Na2NbBr4I2 (I4/mmm)

This crystal was derived from Rb2NbBr4I2 (Fmmm; itself a constructed crystal) by replacing Rb by Na.

Method
Structure relaxed by r2SCAN in the program VASP. Relaxed separately: PBEsol (VASP), the machine-learned potential PET-OMat-S and SOGGA (VASP).

Computing times, on virtual CPUs of a shared Intel Xeon server
Method | k-points | One run
r2SCAN (VASP) | 5×5×5 | not given
PBEsol (VASP) | 5×5×5 | not given
SOGGA (VASP) | 5×5×5 | not given
PET-OMat-S | n/a | under 1 s on 1 CPU
PBEsol+DMFT (w2dynamics) | 6×6×6 | 9 min on 8 CPUs
One run is the wall time to compute the 9-atom cell from scratch, at fixed geometry with those k-points, plus any analysis of its bands, orbitals and charges, which differs between methods. DMFT's k-points and times are for primitive cells, which can have fewer atoms, and one run covers its bands and all the iterations of its loop.

A machine-learned potential finds that this structure, once disturbed, distorts and gains at least 86 meV per atom. The formation energy's elemental references include the Br2 molecule and the I2 molecule. SOGGA is a GGA for solids, which keeps the gradient expansion to second order. The density of states is a broadened average over interpolated bands, and can be 20% or more from the value at the Fermi level itself.

Structure
Tetragonal, I4/mmm (No. 139), with a = 7.194 Å, c = 11.674 Å
Br 8h (0.250, 0.250, 0)
Na 4d (0, 1/2, 1/4)
Nb 2a (0, 0, 0)
I 4e (0, 0, 0.2432)

Properties
Property | Method and value
Formation energy (eV/atom) | r2SCAN gives −1.241, PBEsol gives −1.108, PET-OMat-S gives −1.090, SOGGA gives −1.080
Volume per atom (Å³) | r2SCAN gives 33.56, PBEsol gives 31.74, PET-OMat-S gives 35.13, SOGGA gives 31.26
Density of states at E_F (states/eV per atom) | r2SCAN gives 0.90, PBEsol gives 0.83, SOGGA gives 0.80

It has no band gap in r2SCAN, and the states at the Fermi level are mainly Nb d. The hybrid HSE06 in the program VASP has no result, as it failed a test of convergence. Dynamical mean-field theory (PBEsol+DMFT in w2dynamics; U = 3.1 eV and J = 0.48 eV on Nb d; a static U of 3 eV on Br p and 3 eV on I p) describes the paramagnet at 600 K. Such results depend on U and J, and some true Mott insulators stay metals. The paramagnet is a bad metal, in which d electrons of Nb scatter too strongly to form quasiparticles, so it has no mass enhancement. It has unscreened d moments of up to 0.9 μB.

Stability
At 0 K, PET-OMat-S finds it unstable, with imaginary vibration at the zone centre (down to 78i cm⁻¹).